Relaxed crystal structures

Y3CuGe2 (Pnma), relaxed in r2SCAN+rVV10:
{"group": "Pnma", "cell": {"a": 11.313, "b": 4.177, "c": 11.455}, "sites": [["Y", "4c", 0.0599, 0.25, 0.1243], ["Y", "4c", 0.2117, 0.25, 0.8022], ["Y", "4c", 0.3771, 0.25, 0.0604], ["Cu", "4c", 0.1328, 0.25, 0.363], ["Ge", "4c", 0.3095, 0.25, 0.4951], ["Ge", "4c", 0.479, 0.25, 0.8159]]}

MgCuAs (Pnma), relaxed in r2SCAN+rVV10:
{"group": "Pnma", "cell": {"a": 13.394, "b": 3.942, "c": 7.326}, "sites": [["Mg", "4c", 0.1072, 0.25, 0.0577], ["Mg", "4c", 0.3581, 0.25, 0.1731], ["Cu", "4c", 0.0662, 0.25, 0.4301], ["Cu", "4c", 0.3152, 0.25, 0.8019], ["As", "4c", 0.2531, 0.25, 0.4803], ["As", "4c", 0.5004, 0.25, 0.7487]]}

MgCuAs (Pnma), relaxed in PBEsol:
{"group": "Pnma", "cell": {"a": 13.395, "b": 3.952, "c": 7.298}, "sites": [["Mg", "4c", 0.1082, 0.25, 0.0573], ["Mg", "4c", 0.3593, 0.25, 0.1724], ["Cu", "4c", 0.066, 0.25, 0.4301], ["Cu", "4c", 0.3136, 0.25, 0.8013], ["As", "4c", 0.2522, 0.25, 0.4791], ["As", "4c", 0.499, 0.25, 0.7493]]}

Ba3CuAu2 (Pnma), relaxed in r2SCAN+rVV10:
{"group": "Pnma", "cell": {"a": 12.974, "b": 4.574, "c": 13.136}, "sites": [["Ba", "4c", 0.0589, 0.25, 0.1256], ["Ba", "4c", 0.2114, 0.25, 0.8049], ["Ba", "4c", 0.3802, 0.25, 0.06], ["Cu", "4c", 0.1249, 0.25, 0.3723], ["Au", "4c", 0.3018, 0.25, 0.4873], ["Au", "4c", 0.4679, 0.25, 0.8175]]}

Sr3CuGe2 (Pnma), relaxed in r2SCAN+rVV10:
{"group": "Pnma", "cell": {"a": 12.469, "b": 4.298, "c": 12.794}, "sites": [["Sr", "4c", 0.0591, 0.25, 0.1251], ["Sr", "4c", 0.2057, 0.25, 0.8005], ["Sr", "4c", 0.3844, 0.25, 0.0553], ["Cu", "4c", 0.1307, 0.25, 0.3705], ["Ge", "4c", 0.2983, 0.25, 0.4827], ["Ge", "4c", 0.4636, 0.25, 0.8161]]}

Ba3Pd2Cu (Pnma), relaxed in r2SCAN+rVV10:
{"group": "Pnma", "cell": {"a": 12.546, "b": 4.545, "c": 12.811}, "sites": [["Ba", "4c", 0.0598, 0.25, 0.1228], ["Ba", "4c", 0.2047, 0.25, 0.8017], ["Ba", "4c", 0.3809, 0.25, 0.0538], ["Pd", "4c", 0.3011, 0.25, 0.4776], ["Pd", "4c", 0.4632, 0.25, 0.8177], ["Cu", "4c", 0.1254, 0.25, 0.366]]}

Sr3CuAu2 (Pnma), relaxed in r2SCAN+rVV10:
{"group": "Pnma", "cell": {"a": 12.334, "b": 4.463, "c": 12.494}, "sites": [["Sr", "4c", 0.0544, 0.25, 0.1249], ["Sr", "4c", 0.2122, 0.25, 0.8029], ["Sr", "4c", 0.38, 0.25, 0.0585], ["Cu", "4c", 0.1247, 0.25, 0.3717], ["Au", "4c", 0.3036, 0.25, 0.4896], ["Au", "4c", 0.4741, 0.25, 0.816]]}

Ca3CuAg2 (Pnma), relaxed in r2SCAN+rVV10:
{"group": "Pnma", "cell": {"a": 11.978, "b": 4.359, "c": 11.782}, "sites": [["Ca", "4c", 0.0491, 0.25, 0.1265], ["Ca", "4c", 0.2194, 0.25, 0.8003], ["Ca", "4c", 0.3813, 0.25, 0.0593], ["Cu", "4c", 0.1242, 0.25, 0.3742], ["Ag", "4c", 0.3028, 0.25, 0.5005], ["Ag", "4c", 0.4806, 0.25, 0.8138]]}

Ca3CuSi2 (Pnma), relaxed in r2SCAN+rVV10:
{"group": "Pnma", "cell": {"a": 11.691, "b": 4.131, "c": 11.924}, "sites": [["Ca", "4c", 0.0573, 0.25, 0.1228], ["Ca", "4c", 0.2046, 0.25, 0.8013], ["Ca", "4c", 0.3836, 0.25, 0.0567], ["Cu", "4c", 0.1301, 0.25, 0.3689], ["Si", "4c", 0.2989, 0.25, 0.4838], ["Si", "4c", 0.4644, 0.25, 0.8154]]}

La3CuSn2 (Pnma), relaxed in r2SCAN+rVV10:
{"group": "Pnma", "cell": {"a": 12.696, "b": 4.57, "c": 12.375}, "sites": [["La", "4c", 0.0521, 0.25, 0.125], ["La", "4c", 0.214, 0.25, 0.8022], ["La", "4c", 0.3755, 0.25, 0.0626], ["Cu", "4c", 0.1285, 0.25, 0.3715], ["Sn", "4c", 0.3053, 0.25, 0.4984], ["Sn", "4c", 0.4761, 0.25, 0.8181]]}

La3CuSn2 (Pnma), relaxed in PBEsol:
{"group": "Pnma", "cell": {"a": 12.735, "b": 4.551, "c": 11.787}, "sites": [["La", "4c", 0.0553, 0.25, 0.1073], ["La", "4c", 0.2223, 0.25, 0.7882], ["La", "4c", 0.381, 0.25, 0.0594], ["Cu", "4c", 0.1271, 0.25, 0.3517], ["Sn", "4c", 0.2956, 0.25, 0.4912], ["Sn", "4c", 0.4803, 0.25, 0.8028]]}

La3CuSi2 (Pnma), relaxed in r2SCAN+rVV10:
{"group": "Pnma", "cell": {"a": 12.015, "b": 4.309, "c": 12.048}, "sites": [["La", "4c", 0.0574, 0.25, 0.1237], ["La", "4c", 0.203, 0.25, 0.8051], ["La", "4c", 0.3769, 0.25, 0.0631], ["Cu", "4c", 0.1302, 0.25, 0.3701], ["Si", "4c", 0.3037, 0.25, 0.491], ["Si", "4c", 0.4662, 0.25, 0.8212]]}

Y3CuSn2 (Pnma), relaxed in r2SCAN+rVV10:
{"group": "Pnma", "cell": {"a": 11.917, "b": 4.391, "c": 11.768}, "sites": [["Y", "4c", 0.0571, 0.25, 0.1257], ["Y", "4c", 0.2205, 0.25, 0.7965], ["Y", "4c", 0.3739, 0.25, 0.0597], ["Cu", "4c", 0.1339, 0.25, 0.3595], ["Sn", "4c", 0.31, 0.25, 0.4968], ["Sn", "4c", 0.4847, 0.25, 0.8155]]}

Sc3CuSi2 (Pnma), relaxed in r2SCAN+rVV10:
{"group": "Pnma", "cell": {"a": 10.59, "b": 3.963, "c": 10.428}, "sites": [["Sc", "4c", 0.0536, 0.25, 0.1206], ["Sc", "4c", 0.212, 0.25, 0.804], ["Sc", "4c", 0.3731, 0.25, 0.0662], ["Cu", "4c", 0.1315, 0.25, 0.3644], ["Si", "4c", 0.3085, 0.25, 0.5029], ["Si", "4c", 0.4806, 0.25, 0.8142]]}
